Relaxed point defects in La2O3 (P-3m1)

Each is one defect in a periodic cell, named by the atoms that it adds and removes. Nearby atoms may have rearranged, and its site needn't be the most stable one. Unless it was free, the lattice is the bulk crystal's, which may come from another functional.

One interstitial Ni atom (La24NiO36, charge +2, atomic moments summing to 2 μB), relaxed in r2SCAN:
61
Lattice="7.8706 0 -6.1264 -3.9353 6.8161 -6.1264 3.9353 6.8161 6.1264" pbc="T T T"
Ni 3.943 6.815 -9.191
O 2.19 5.806 -8.29
O 5.691 5.814 -8.291
O 3.933 8.823 -8.299
La 3.94 4.442 -7.441
La 1.874 8.007 -7.449
La 5.995 8.008 -7.441
O 1.992 3.434 -6.16
O 7.84 6.823 -6.159
O 1.991 10.198 -6.169
O 5.906 3.415 -6.128
O 0.005 6.818 -6.126
O 5.906 10.227 -6.128
O 3.94 6.816 -5.891
La 7.866 2.378 -4.81
La -1.871 5.629 -4.815
La 5.814 12.446 -4.812
La 4.01 2.205 -4.556
La 2.017 5.686 -4.563
La 5.877 5.724 -4.561
La 3.915 9.048 -4.562
La -0.104 9.054 -4.557
La 7.897 9.194 -4.556
O 6.107 1.011 -3.968
O -0.012 4.571 -3.951
O -2.187 7.828 -3.969
O 7.878 11.629 -3.96
O 3.951 4.486 -3.93
O 7.854 4.517 -3.944
O 1.909 7.973 -3.933
O 5.95 7.999 -3.931
O 3.969 11.362 -3.945
O 3.946 2.247 -2.181
O -0.019 2.333 -2.201
O 9.797 5.635 -2.2
O -0.033 9.091 -2.184
O 7.891 9.12 -2.182
O 2.03 12.482 -2.193
O 1.952 5.681 -2.136
O 5.913 5.669 -2.137
O 3.942 9.107 -2.133
La 1.916 1.136 -1.566
La 7.846 4.443 -1.571
La -0.077 4.616 -1.574
La 9.865 7.91 -1.567
La 0.024 11.403 -1.57
La 4.043 11.396 -1.573
La 3.924 4.543 -1.49
La 5.916 7.945 -1.49
La 1.969 7.967 -1.49
O 1.942 3.386 0.029
O 3.938 6.819 -0.002
O 7.898 6.805 0.025
O 1.946 10.25 0.037
La 1.957 5.688 1.485
La 5.903 5.67 1.487
La 3.945 9.091 1.485
O 3.934 4.527 2.128
O 1.956 7.962 2.134
O 5.918 7.957 2.133
O 3.93 6.822 5.889

One interstitial Ni atom (La24NiO36, charge +4), loosely relaxed in r2SCAN:
61
Lattice="7.8706 0 -6.1264 -3.9353 6.8161 -6.1264 3.9353 6.8161 6.1264" pbc="T T T"
Ni 3.938 6.818 -9.194
O 2.402 5.925 -8.299
O 5.482 5.933 -8.303
O 3.933 8.598 -8.301
La 3.94 4.423 -7.305
La 1.862 8.013 -7.304
La 6.01 8.017 -7.305
O 1.95 3.498 -6.176
O 7.807 6.766 -6.17
O 2.048 10.198 -6.171
O 5.905 3.409 -6.127
O 0.003 6.818 -6.124
O 5.903 10.226 -6.128
O 3.939 6.817 -5.773
La -1.858 5.622 -4.952
La 7.868 2.398 -4.947
La 5.8 12.435 -4.95
La 4.033 2.182 -4.52
La 2.011 5.68 -4.525
La 5.881 5.718 -4.523
La -0.123 9.055 -4.525
La 3.909 9.052 -4.522
La 7.903 9.217 -4.525
O 6.322 0.889 -3.954
O -2.397 7.712 -3.961
O 7.879 11.852 -3.957
O 3.949 4.452 -3.92
O 7.855 4.459 -3.934
O -0.068 4.599 -3.934
O 1.881 7.984 -3.92
O 5.975 8.012 -3.921
O 4.018 11.392 -3.935
O 4.002 2.218 -2.191
O -0.015 2.363 -2.211
O 9.769 5.622 -2.214
O -0.08 9.062 -2.194
O 7.887 9.174 -2.193
O 2.055 12.47 -2.209
O 1.944 5.654 -2.109
O 5.934 5.677 -2.111
O 3.923 9.125 -2.112
La 1.925 1.14 -1.607
La 7.838 4.422 -1.602
La -0.099 4.634 -1.601
La 9.862 7.911 -1.608
La 0.024 11.403 -1.606
La 4.066 11.402 -1.603
La 3.939 4.529 -1.474
La 1.954 7.962 -1.474
La 5.912 7.965 -1.475
O 1.982 3.328 0.041
O 3.935 6.818 0
O 7.936 6.869 0.037
O 1.893 10.252 0.038
La 1.95 5.67 1.467
La 5.92 5.676 1.467
La 3.937 9.103 1.468
O 3.948 4.516 2.105
O 1.934 7.958 2.105
O 5.928 7.981 2.106
O 3.932 6.818 5.768

One interstitial Ni atom (La24NiO36), loosely relaxed in r2SCAN:
61
Lattice="7.8706 0 -6.1264 -3.9353 6.8161 -6.1264 3.9353 6.8161 6.1264" pbc="T T T"
Ni 4.854 6.304 -9.33
O 1.974 5.646 -8.274
O 3.941 9.154 -8.226
La 1.973 7.944 -7.626
La 3.851 4.431 -7.463
O 5.811 5.757 -7.518
La 5.952 8.117 -7.46
O 5.867 3.169 -6.103
O 0.036 6.897 -6.109
O 6.044 10.335 -6.125
O 3.645 6.96 -5.961
La -1.85 5.632 -5.178
La 5.871 5.685 -4.722
La 3.956 2.232 -4.623
La 7.863 2.212 -4.584
La 1.93 5.746 -4.599
La -0.066 9.085 -4.603
La 3.854 9.068 -4.638
La 7.912 9.131 -4.573
La 6.011 12.494 -4.592
O 3.913 4.544 -4.056
O 5.892 7.95 -4.079
O 7.818 4.547 -4.05
O -0.115 4.614 -3.953
O 3.965 11.379 -3.99
O 5.876 1.111 -3.933
O 1.887 7.991 -3.892
O -1.986 7.832 -3.798
O 8.019 11.44 -3.786
O 5.857 5.667 -2.25
O 9.769 5.681 -2.252
O -0.005 2.342 -2.222
O 3.928 2.296 -2.204
O 1.936 5.655 -2.152
O -0.018 9.149 -2.178
O 3.936 9.069 -2.237
O 7.822 9.058 -2.171
O 1.995 12.499 -2.09
La 1.939 1.213 -1.579
La 3.994 11.308 -1.613
La -0.077 11.415 -1.597
La 3.931 4.54 -1.532
La -0.052 4.554 -1.52
La 7.828 4.605 -1.54
La 5.868 7.903 -1.548
La 1.947 7.97 -1.491
La 9.843 7.956 -1.508
O 5.82 10.188 -0.06
O 1.942 3.312 0.003
O 5.849 3.453 0.015
O 3.953 6.832 -0.041
O 7.803 6.793 -0.038
O 2 10.166 0.002
O 0.178 6.999 0.055
La 1.923 5.726 1.464
La 5.904 5.675 1.491
La 3.932 9.113 1.485
O 3.909 4.577 2.132
O 5.884 7.946 2.158
O 1.996 7.979 2.188
O 3.866 6.844 5.956

One interstitial Ni atom (La24NiO36, charge -2), loosely relaxed in r2SCAN:
61
Lattice="7.8706 0 -6.1264 -3.9353 6.8161 -6.1264 3.9353 6.8161 6.1264" pbc="T T T"
O 1.95 5.668 -8.254
O 3.933 9.095 -8.301
O 5.777 5.534 -8.204
La 5.936 7.875 -7.734
La 3.867 4.467 -7.623
La 1.983 7.935 -7.597
O -0.005 6.84 -6.236
O 5.809 3.278 -6.095
O 3.925 6.798 -6.123
O 7.868 6.823 -6.1
O 5.813 10.391 -6.087
La 7.78 2.29 -4.666
La 5.895 5.709 -4.69
La 7.894 9.093 -4.694
La 3.99 9.171 -4.66
La 3.942 2.268 -4.611
La -1.963 5.635 -4.603
La 2.02 5.729 -4.608
La -0.057 9.079 -4.588
La 5.882 12.508 -4.611
O 0.068 4.398 -4.072
O -2.149 7.983 -4.065
O 2.083 8.099 -4.062
O 3.969 4.54 -3.971
O 7.854 4.553 -4.032
O 5.911 7.973 -4.03
O 7.837 11.347 -3.98
O 5.88 1.122 -3.888
O 3.92 11.401 -3.884
Ni 0.009 6.767 -3.302
O 5.941 5.712 -2.261
O 9.798 5.714 -2.266
O 7.871 9.048 -2.265
O 0 2.278 -2.178
O 3.938 9.103 -2.16
O 3.964 2.28 -2.138
O 2.165 5.658 -2.066
O -0.079 9.288 -2.055
O 1.952 12.532 -2.13
La 0.055 4.611 -1.595
La 1.873 7.977 -1.607
La 9.839 7.969 -1.552
La 1.989 1.178 -1.473
La 4.043 4.531 -1.489
La 7.875 4.544 -1.548
La 5.894 7.956 -1.55
La 3.898 11.375 -1.472
La -0.043 11.474 -1.492
O 5.989 3.534 -0.056
O 1.988 3.408 -0.004
O 4.103 6.809 0.04
O 7.87 6.826 0
O 11.659 6.831 -0.043
O 5.981 10.107 -0.044
O 1.951 10.262 0.008
La 1.955 5.667 1.436
La 5.906 5.699 1.517
La 3.969 9.019 1.461
O 3.929 4.573 2.148
O 1.975 7.946 2.09
O 5.932 7.952 2.233

One interstitial Ni atom (La24NiO36, charge -1, atomic moments summing to 0.6 μB), loosely relaxed in r2SCAN:
61
Lattice="7.8706 0 -6.1264 -3.9353 6.8161 -6.1264 3.9353 6.8161 6.1264" pbc="T T T"
Ni 4.749 6.363 -9.226
O 1.884 5.587 -8.264
O 3.935 9.259 -8.212
La 2.047 7.885 -7.676
La 3.858 4.486 -7.492
O 5.88 5.718 -7.467
La 5.905 8.081 -7.498
O 5.886 3.153 -6.095
O 0.045 6.877 -6.111
O 6.044 10.352 -6.113
O 3.651 6.954 -5.955
La -1.869 5.647 -5.089
La 5.878 5.689 -4.743
La 3.852 9.079 -4.653
La 3.933 2.238 -4.641
La 7.86 2.176 -4.551
La 1.923 5.747 -4.604
La -0.06 9.083 -4.621
La 7.922 9.127 -4.596
La 6.038 12.487 -4.551
O 3.917 4.545 -4.074
O 7.824 4.556 -4.061
O 5.896 7.959 -4.097
O 5.826 1.117 -3.963
O 3.943 11.375 -4.005
O -0.107 4.607 -3.931
O -1.936 7.809 -3.866
O 1.888 7.992 -3.902
O 8.073 11.406 -3.845
O 5.846 5.69 -2.261
O 3.93 9.05 -2.256
O 0.01 2.321 -2.21
O 3.948 2.289 -2.203
O 1.957 5.655 -2.163
O 9.777 5.694 -2.243
O -0.032 9.139 -2.181
O 7.821 9.077 -2.182
O 1.969 12.503 -2.111
La 1.962 1.203 -1.569
La 5.873 7.926 -1.551
La 3.939 11.283 -1.602
La -0.081 11.403 -1.583
La -0.015 4.531 -1.499
La 3.942 4.529 -1.547
La 7.818 4.653 -1.524
La 1.937 7.966 -1.497
La 9.843 7.97 -1.501
O 7.772 6.835 -0.064
O 1.962 3.317 -0.013
O 5.844 3.491 0.029
O 3.952 6.837 -0.032
O 2.008 10.155 -0.02
O 5.79 10.186 -0.036
O 0.215 6.98 0.064
La 1.929 5.729 1.468
La 5.896 5.676 1.487
La 3.937 9.114 1.493
O 3.904 4.575 2.142
O 5.881 7.945 2.171
O 2.003 7.98 2.198
O 3.873 6.832 5.982

One interstitial Ni atom (La24NiO36, charge +1, atomic moments summing to 0.9 μB), loosely relaxed in r2SCAN:
61
Lattice="7.8706 0 -6.1264 -3.9353 6.8161 -6.1264 3.9353 6.8161 6.1264" pbc="T T T"
Ni 4.76 6.357 -9.424
O 1.981 5.656 -8.309
O 3.949 9.152 -8.225
O 5.784 5.772 -7.887
La 1.983 7.942 -7.63
La 3.854 4.453 -7.46
La 5.953 8.103 -7.459
O 5.893 3.304 -6.115
O 0.058 6.867 -6.105
O 6.036 10.318 -6.127
O 3.731 6.898 -5.984
La -1.769 5.573 -5.241
La 5.868 5.706 -4.658
La 3.965 2.228 -4.601
La 7.87 2.313 -4.615
La 1.949 5.725 -4.583
La 3.85 9.05 -4.633
La -0.063 9.081 -4.607
La 7.901 9.148 -4.565
La 5.916 12.491 -4.644
O 3.919 4.528 -4.009
O -0.098 4.593 -3.973
O 7.831 4.584 -3.994
O 5.898 7.975 -4.03
O 3.932 11.353 -3.997
O 5.929 1.122 -3.945
O 1.895 7.97 -3.898
O -2.027 7.834 -3.848
O 7.989 11.474 -3.847
O -0.011 2.323 -2.201
O 3.94 2.278 -2.188
O 5.862 5.683 -2.222
O 9.789 5.705 -2.215
O -0.029 9.13 -2.184
O 3.922 9.051 -2.226
O 7.838 9.084 -2.153
O 1.93 5.647 -2.135
O 1.996 12.493 -2.034
La 1.944 1.219 -1.563
La 4.022 11.29 -1.639
La -0.079 11.393 -1.579
La 3.93 4.537 -1.512
La -0.079 4.568 -1.532
La 7.832 4.599 -1.517
La 5.865 7.931 -1.525
La 1.934 7.953 -1.487
La 9.837 7.972 -1.502
O 5.844 10.197 -0.07
O 1.941 3.305 0.033
O 5.836 3.441 0.025
O 3.948 6.836 -0.002
O 7.857 6.797 -0.001
O 11.763 6.821 -0.016
O 0.072 6.943 0.024
O 2.003 10.151 0.005
La 1.931 5.727 1.478
La 5.884 5.67 1.5
La 3.93 9.086 1.496
O 3.905 4.572 2.154
O 5.898 7.943 2.17
O 1.971 7.975 2.189

One interstitial Ni atom (La24NiO36, charge +3, atomic moments summing to 0.9 μB), relaxed in r2SCAN:
61
Lattice="7.8706 0 -6.1264 -3.9353 6.8161 -6.1264 3.9353 6.8161 6.1264" pbc="T T T"
O 3.971 9.045 -8.36
O 5.847 5.662 -8.303
O 1.89 5.669 -8.216
La 2.063 7.93 -7.714
La 3.902 4.504 -7.642
La 5.823 7.91 -7.486
O 5.95 10.152 -6.217
O 5.969 3.338 -6.096
O -3.864 6.822 -6.065
O 3.84 6.883 -6.144
O -0.053 6.966 -5.563
La 0.019 9.563 -5.416
La 3.968 2.226 -4.654
La 7.88 2.273 -4.65
La -2.076 5.566 -4.654
La 1.949 5.565 -4.744
La 5.983 5.642 -4.669
La 3.882 9.04 -4.605
La 7.842 9.062 -4.595
La 5.888 12.477 -4.634
O 3.954 4.519 -4.062
O 5.903 1.115 -3.953
O -0.048 4.486 -4.034
O 5.866 7.934 -4.02
O 7.895 4.511 -3.94
O -1.784 7.939 -3.895
O 1.722 7.984 -3.949
O 3.966 11.292 -3.95
O 7.792 11.323 -3.918
Ni -0.03 7.671 -3.737
O 1.937 5.71 -2.332
O 5.953 5.686 -2.259
O -0.024 8.813 -2.26
O 0.005 2.247 -2.191
O 9.897 5.661 -2.159
O 3.889 9.007 -2.212
O 7.873 9.061 -2.151
O 2.002 12.464 -2.134
O 3.937 2.302 -1.895
La 3.938 4.728 -1.742
La 1.874 1.087 -1.551
La -0.018 4.54 -1.573
La 0.003 11.22 -1.616
La 3.915 11.219 -1.557
La 7.913 4.517 -1.534
La 5.913 7.925 -1.543
La 9.844 7.936 -1.522
La 1.996 7.899 -1.359
O 3.943 6.786 -0.114
O 1.855 10.16 -0.081
O 1.859 3.506 -0.014
O 6.039 3.499 -0.018
O 0.018 6.738 0.022
O 7.872 6.798 0.043
O 5.874 10.178 -0.016
La 1.936 5.688 1.531
La 5.991 5.698 1.501
La 3.957 9.051 1.513
O 3.977 4.537 2.093
O 1.97 7.951 2.142
O 5.942 7.951 2.193
